Relaxed structures from a DFT study of interstitial H near the interface of monoclinic HfO2(001) on amorphous SiO2

They can include metastable forms and reference structures, such as a clean host or a free molecule. Learned potentials proposed many of the starting structures, and made any amorphous part.

A periodic cell (HHf100O356Si78, net moment 1 μB), relaxed in HSE06:
535
Lattice="11.5873 11.5557 0 -11.3424 11.5557 0 0 0 26.6217" pbc="T T T"
O -0.957 1.827 0.115
O 0.528 4.081 0.067
O 2.868 8.655 0.093
O -3.524 8.831 0.104
O 7.934 8.827 0.089
O -8.001 11.336 0.098
O 3.454 11.337 0.095
O -0.843 13.385 0.12
O 0.658 15.64 0.058
O 3 20.209 0.09
O 1.181 6.745 0.223
O 1.31 18.3 0.223
O 6.285 15.719 0.318
O -5.138 15.9 0.357
O -1.827 5.302 0.515
O 0.582 9.316 0.519
O -8.58 13.853 0.503
O 2.907 13.866 0.517
O -1.665 16.9 0.514
O 0.713 20.872 0.522
O -3.889 11.779 0.62
O 7.581 11.822 0.615
O -6 7.028 0.737
Hf -5.777 11.401 0.695
Hf 5.691 11.419 0.676
O 5.404 7.062 0.752
Hf 3.682 18.35 0.938
Hf 3.501 6.797 0.985
Hf -1.47 9.013 0.978
Hf -1.346 20.577 0.981
Hf 0.78 2.239 1.241
Hf 0.906 13.793 1.231
Hf -3.701 4.492 1.257
Hf -2.22 12.313 1.408
Hf 9.245 12.35 1.411
Hf 4.848 14.759 1.395
Hf -6.667 14.731 1.45
Hf -3.391 16.067 1.46
Hf 0.119 5.59 1.593
Hf -9.063 10.097 1.561
Hf 2.405 10.112 1.556
Hf 0.259 17.149 1.588
Hf -4.643 7.995 1.679
Hf 6.793 8.009 1.664
O 3.572 4.896 1.753
O -10.144 11.876 1.784
O 1.319 11.878 1.783
O -3.052 14.163 1.802
O 8.44 14.247 1.82
O 3.741 16.476 1.766
O -5.617 9.731 1.892
O 5.854 9.76 1.895
O -0.842 7.355 2.01
O -0.707 18.919 2.021
O -1.33 10.678 2.407
O 10.131 10.701 2.4
O -5.922 12.966 2.363
O 5.592 13.013 2.362
O -3.721 6.172 2.466
O -3.608 17.81 2.482
O 0.889 3.786 2.553
O -8.188 8.345 2.568
O 3.272 8.367 2.57
O 1.024 15.341 2.551
O -0.644 1.747 2.749
O -2.855 8.67 2.723
O 8.615 8.689 2.714
O -0.518 13.3 2.745
O 1.674 6.28 2.823
O -7.625 10.942 2.801
O 3.849 10.967 2.791
O -5.218 15.538 2.762
O 6.427 15.578 2.832
O 1.779 17.82 2.849
O -1.15 5.12 3.23
O -7.857 14.384 3.197
O 3.664 14.414 3.224
O -1.111 16.628 3.159
O 1.247 9.746 3.275
O -3.215 12.099 3.283
O 8.262 12.117 3.282
O 1.362 21.289 3.272
O -5.588 7.574 3.483
O 5.86 7.58 3.479
Hf 2.61 4.625 3.702
Hf -1.976 6.975 3.718
Hf -11.127 11.557 3.661
Hf 0.339 11.561 3.663
Hf 7.267 13.85 3.693
Hf -4.166 13.898 3.659
Hf 2.745 16.177 3.705
Hf -1.859 18.54 3.713
Hf -6.632 9.344 3.754
Hf 4.838 9.35 3.751
Hf -7.364 12.598 4.036
Hf 4.094 12.613 4.031
Hf 1.764 7.943 4.137
Hf -2.804 10.309 4.104
Hf 8.664 10.307 4.1
Hf -5.01 17.213 4.149
Hf 1.887 19.487 4.138
Hf -0.612 3.357 4.165
Hf -5.15 5.691 4.181
Hf -0.482 14.906 4.165
O -9.407 12.335 4.422
O 2.064 12.349 4.415
O -2.612 3.04 4.516
O 4.319 5.373 4.475
O -4.814 10.021 4.467
O 6.656 10.031 4.464
O 4.445 16.943 4.491
O -0.241 7.563 4.569
O -2.446 14.519 4.563
O -0.118 19.092 4.58
O 10.544 10.558 5.048
O -5.477 12.896 5.029
O 5.986 12.876 5.036
O 1.301 3.642 5.105
O -3.25 5.935 5.121
O -0.921 10.562 5.051
O 1.432 15.198 5.106
O -3.112 17.491 5.123
O -7.824 8.256 5.163
O 3.639 8.256 5.159
O -0.311 1.472 5.342
O -0.172 13.025 5.346
O 2.068 6.079 5.412
O -2.51 8.385 5.378
O -7.084 10.729 5.352
O 4.382 10.725 5.353
O -4.715 15.348 5.358
O 6.728 15.339 5.392
O 2.197 17.637 5.426
O -2.388 19.948 5.367
O 1.361 8.979 5.921
O -3.183 11.304 5.929
O 8.281 11.307 5.925
O -7.747 13.62 5.888
O 3.723 13.61 5.9
O -0.838 15.972 5.937
O 1.483 20.533 5.92
O -0.969 4.391 5.96
O -5.508 6.603 6.05
O 5.963 6.588 6.024
Hf 1.597 1.741 6.284
Hf -0.613 8.626 6.346
Hf -5.179 10.97 6.294
Hf 6.284 10.963 6.297
Hf 1.725 13.296 6.291
Hf -2.847 15.613 6.342
Hf -0.491 20.176 6.346
Hf -2.983 4.06 6.353
Hf 3.941 6.356 6.362
Hf 4.055 17.916 6.384
Hf -8.359 9.66 6.748
Hf 3.11 9.655 6.746
Hf -1.436 11.983 6.714
Hf 10.027 11.978 6.715
Hf -6.015 14.309 6.701
Hf 5.442 14.31 6.722
Hf 0.776 5.07 6.791
Hf -3.765 7.354 6.796
Hf 0.901 16.627 6.793
Hf -3.646 18.899 6.782
O 2.145 11.448 7.046
O -9.321 11.451 7.048
O 4.377 4.536 7.136
O -4.746 9.131 7.108
O 6.717 9.123 7.1
O 9.096 13.796 7.138
O 4.495 16.093 7.15
O -0.146 6.861 7.239
O -2.345 13.806 7.16
O -0.016 18.419 7.248
O -0.586 10.284 7.646
O -0.464 21.836 7.646
O 1.651 3.357 7.712
O -5.13 12.611 7.655
O 6.331 12.608 7.66
O 1.775 14.914 7.715
O -2.894 5.659 7.774
O -7.464 7.963 7.769
O 4.005 7.957 7.761
O -2.767 17.212 7.77
O -6.678 10.523 7.932
O 4.789 10.518 7.934
O 0.106 1.29 7.951
O 2.454 5.913 8.035
O -2.108 8.195 8.035
O 0.234 12.844 7.954
O -4.319 15.181 7.979
O 7.146 15.181 7.998
O 2.577 17.473 8.046
O -1.986 19.748 8.029
O 2.011 9.3 8.506
O -2.517 11.639 8.518
O 8.949 11.637 8.519
O -7.063 13.984 8.521
O 4.401 13.986 8.538
O 2.131 20.858 8.508
O -0.309 4.709 8.619
O -0.192 16.26 8.613
O -4.8 7.037 8.681
O 6.662 7.03 8.668
Hf -5.796 8.811 8.941
Hf 5.67 8.805 8.936
Hf -10.375 11.116 8.877
Hf 1.092 11.112 8.876
Hf -3.428 13.43 8.902
Hf 8.036 13.428 8.905
Hf 3.329 4.206 8.965
Hf 3.448 15.763 8.977
Hf -1.231 6.514 9.069
Hf -1.109 18.068 9.067
Hf -6.639 12.157 9.282
Hf 4.827 12.152 9.287
Hf 0.161 2.895 9.374
Hf -4.364 5.208 9.44
Hf 2.494 7.551 9.449
Hf -2.086 9.835 9.359
Hf 9.379 9.831 9.357
Hf 0.281 14.449 9.376
Hf -4.24 16.761 9.428
Hf 2.613 19.112 9.456
O -4.072 9.536 9.732
O 7.394 9.533 9.729
O -8.634 11.813 9.668
O 2.832 11.81 9.669
O -1.825 2.438 9.872
O 0.532 7.101 9.923
O -1.702 13.986 9.881
O -6.244 16.445 9.857
O 5.219 16.447 9.867
O 0.653 18.654 9.928
O -0.207 10.134 10.201
O -0.085 21.69 10.202
O 2.023 3.181 10.303
O -4.756 12.399 10.253
O 6.711 12.4 10.255
O 2.143 14.736 10.307
O -2.501 5.379 10.4
O -7.039 7.738 10.392
O 4.428 7.737 10.385
O -2.38 16.932 10.394
O 0.468 0.993 10.55
O -6.325 10.23 10.514
O 5.142 10.228 10.512
O -4.005 14.848 10.525
O 7.463 14.847 10.534
O 2.837 5.601 10.631
O 0.592 12.547 10.55
O 2.959 17.156 10.639
O -1.767 7.914 10.73
O -1.647 19.469 10.728
O 2.114 8.832 11.104
O -2.494 10.952 11.138
O 8.971 10.951 11.136
O -7.024 13.185 11.061
O 4.442 13.179 11.067
O 2.234 20.391 11.108
O -0.21 3.869 11.253
O -0.089 15.429 11.252
O -4.749 6.119 11.515
Hf -9.019 12.768 11.526
Hf 2.446 12.764 11.527
O -4.625 17.677 11.509
Hf -2.245 3.624 11.588
Hf 4.713 5.922 11.62
Hf -4.401 10.457 11.604
Hf 7.064 10.456 11.602
Hf -2.125 15.182 11.584
Hf 4.833 17.48 11.628
Hf 0.119 8.249 11.709
Hf 0.238 19.804 11.711
Hf -0.708 11.534 11.831
Hf 10.757 11.532 11.831
Hf -5.213 13.755 11.791
Hf 6.253 13.755 11.795
Hf -7.611 9.467 11.899
Hf 3.854 9.465 11.895
Hf 1.557 4.593 12.027
Hf 1.678 16.147 12.03
O -8.441 11.143 12.344
O 3.024 11.138 12.345
Hf -3.051 7.029 12.382
O -3.938 8.758 12.376
O 7.527 8.758 12.376
Hf -2.932 18.585 12.383
O -6.329 15.415 12.487
O 5.133 15.412 12.493
O 1.465 6.87 12.57
O 1.586 18.428 12.574
O -0.446 9.836 12.707
O -0.327 21.391 12.709
O 2.545 2.893 12.847
O -1.706 13.203 12.8
O 9.758 13.203 12.798
O 2.665 14.445 12.846
O -4.139 12.228 12.877
O 7.327 12.226 12.878
O -7.46 7.708 12.998
O 4.008 7.705 12.992
O -3.727 14.626 13.036
O 7.738 14.625 13.042
O -2.112 4.94 13.088
O -6.009 10.51 13.087
O 5.457 10.506 13.085
O -1.994 16.499 13.083
O -0.98 7.068 13.175
O -10.654 12.205 13.155
O 0.813 12.204 13.154
O -0.859 18.624 13.174
O 3.29 5.387 13.266
O 3.41 16.945 13.272
Si -7.342 14.671 13.541
Si 4.12 14.661 13.542
O 0.475 4.777 13.65
Si 2.72 6.878 13.584
O -6.563 13.161 13.597
O 4.902 13.154 13.599
Si -3.095 13.26 13.643
Si 8.37 13.258 13.645
O 0.595 16.332 13.649
Si 2.84 18.436 13.589
Si -0.875 5.58 13.935
Si -0.756 17.134 13.931
Si -6.312 11.613 14.232
Si 5.154 11.607 14.232
O 1.603 9.816 14.266
O 1.723 21.375 14.269
O -3.399 6.919 14.36
O -3.275 18.478 14.363
Si -10.645 11.276 14.467
Si 0.822 11.273 14.465
O 2.31 7.401 15.061
O -0.682 11.005 15.06
O 10.781 11.009 15.062
O -7.546 11.064 15.074
O 3.92 11.056 15.073
O -7.434 15.084 15.055
O 4.015 15.068 15.056
O 2.427 18.959 15.065
O -3.148 13.238 15.266
O 8.317 13.233 15.268
O -5.21 11.809 15.384
O 6.256 11.804 15.384
O -1.048 5.381 15.535
Si 1.618 8.792 15.533
O -0.932 16.931 15.53
Si 1.738 20.351 15.537
O -2.495 9.085 15.562
O 8.966 9.091 15.564
O -9.839 11.955 15.721
O 1.628 11.952 15.717
Si -3.247 7.646 15.769
Si -3.119 19.203 15.774
O 0.075 8.634 15.955
Si -1.109 9.755 16.009
O 0.195 20.195 15.962
Si -0.99 21.316 16.013
Si -4.452 12.941 16.233
Si 7.01 12.939 16.233
Si -8.569 11.123 16.302
Si 2.896 11.121 16.301
O 6.769 7.848 16.424
O -4.704 7.863 16.409
O -5.341 14.294 16.444
O 6.119 14.292 16.438
Si -6.733 15.138 16.494
Si 4.726 15.134 16.489
O -9.006 9.594 16.677
O 2.458 9.591 16.676
O 4.78 5.153 16.804
O 4.892 16.71 16.78
O -2.464 6.856 16.978
O -2.321 18.422 16.98
Si -1.224 5.832 17.073
Si -1.09 17.386 17.067
O -1.228 10.303 17.507
O 10.231 10.309 17.51
O -7.814 14.517 17.508
O 3.652 14.518 17.513
O 0.117 6.573 17.589
O -7.938 11.873 17.571
O 3.526 11.873 17.568
O 0.265 18.109 17.573
O -6.895 7.706 17.654
O 4.568 7.709 17.651
O -4.133 12.327 17.691
O 7.325 12.327 17.693
Si -5.387 8.313 17.783
Si 6.079 8.308 17.79
Si 4.178 6.155 17.93
O -5.151 9.898 17.881
O 6.322 9.892 17.883
Si 4.315 17.703 17.926
O 2.595 6.005 18.086
O 2.736 17.55 18.117
O -1.447 4.654 18.207
O -1.32 16.207 18.198
Si -8.266 13.244 18.373
Si 3.196 13.243 18.372
O 1.504 1.711 18.703
Si -4.429 11.08 18.713
Si 7.034 11.08 18.716
O 1.623 13.265 18.698
Si 1.187 6.365 18.77
Si 1.317 17.914 18.773
Si -1.398 10.576 19.072
Si 10.064 10.58 19.076
O -4.813 7.685 19.176
O 6.636 7.678 19.191
O 4.909 5.685 19.29
O 5.083 17.218 19.259
O -2.994 10.686 19.37
O 8.469 10.693 19.376
O -0.598 11.922 19.441
O 10.869 11.924 19.443
O 1.33 7.703 19.643
O 1.443 19.259 19.637
Si -0.754 4.366 19.676
O 0.656 5.163 19.71
O -7.361 13.286 19.693
O 4.095 13.281 19.694
Si -0.633 15.918 19.669
O 0.773 16.719 19.714
Si 0.508 13.015 19.848
Si 0.387 1.461 19.851
O -0.713 9.379 19.926
O -5.504 11.397 19.872
O 5.952 11.39 19.871
O -0.595 20.938 19.929
O -0.448 2.823 19.998
Si -5.329 6.427 20.047
O -0.328 14.377 19.995
Si 6.113 6.422 20.059
O -4.095 5.439 20.306
O -4.006 16.965 20.287
Si 0.729 8.91 20.503
O -9.644 10.113 20.455
O 1.824 10.114 20.459
Si 0.848 20.465 20.501
Si -6.521 12.341 20.686
Si 4.943 12.342 20.686
O -1.676 4.86 20.912
O -1.57 16.414 20.893
O -10.155 12.545 21.2
O 1.308 12.546 21.198
Si -3.142 5.011 21.536
O -5.998 6.825 21.477
O 5.481 6.814 21.51
O -7.661 11.539 21.548
O -5.515 13.269 21.53
O 5.955 13.275 21.513
Si -3.035 16.564 21.513
Si -9.264 11.227 21.581
Si 2.2 11.23 21.585
O 3.804 11.542 21.554
O -6.121 15.747 22.019
O 5.351 15.755 21.992
O 0.55 8.475 22.056
O -3.596 15.154 22.145
O 7.873 15.151 22.142
O 0.674 20.03 22.056
Si -5.091 14.552 22.383
Si 6.373 14.558 22.373
Si 5.046 5.697 22.594
Si 5.161 17.261 22.564
O -3.07 17.776 22.612
O -3.173 6.2 22.66
O -9.74 10.6 23.02
O 1.718 10.603 23.022
O 3.558 5.824 23.143
O 3.668 17.383 23.105
Si 0.745 9.332 23.411
Si 0.872 20.886 23.411
O -5.455 5.848 23.847
O -0.69 9.816 23.948
O -5.269 14.032 23.918
O 6.189 14.027 23.901
O -5.308 17.389 23.876
Si -3.921 18.201 23.936
O -0.562 21.375 23.945
Si -4.059 6.616 23.968
O -4.337 8.175 24.244
O 7.104 8.196 24.213
O -1.208 12.255 24.343
O 10.247 12.256 24.338
O -0.238 2.981 24.432
O 1.747 4.6 24.389
O -0.124 14.545 24.431
O 1.849 16.19 24.362
O -3.185 10.416 24.499
O 8.283 10.414 24.49
Si 3.229 5.166 24.593
O 1.329 8.409 24.601
O -7.792 13.002 24.615
O 3.656 13 24.593
Si 3.347 16.724 24.557
O 1.456 19.967 24.602
O -0.71 5.508 24.763
Si -1.658 10.764 24.804
Si 9.808 10.763 24.802
O -0.586 17.077 24.756
Si -6.516 13.984 24.924
Si 4.939 13.991 24.902
O 4.288 15.455 24.932
O -7.126 15.475 24.987
Si 0.346 4.342 25.079
Si 0.467 15.909 25.07
Si -0.372 1.602 25.213
Si -0.251 13.17 25.221
O -3.14 17.63 25.227
O -3.289 6.027 25.267
Si -4.191 9.415 25.294
Si 7.272 9.419 25.283
O 3.44 6.213 25.736
O -5.524 10.194 25.716
O 5.947 10.206 25.712
O -10.213 12.607 25.65
O 1.256 12.644 25.679
O 3.559 17.774 25.704
Si -1.761 6.213 25.764
Si -1.626 17.795 25.756
O -1.308 7.718 26.009
Si -8.592 12.646 25.985
Si 2.891 12.664 25.985
O -1.169 19.299 26.006
H -5.271 16.295 26.112
Si 1.37 8.225 26.199
Si 1.499 19.779 26.2
O -1.492 10.756 26.421
O 9.971 10.758 26.419
O 5.338 13.395 26.373
O -6.081 13.453 26.405
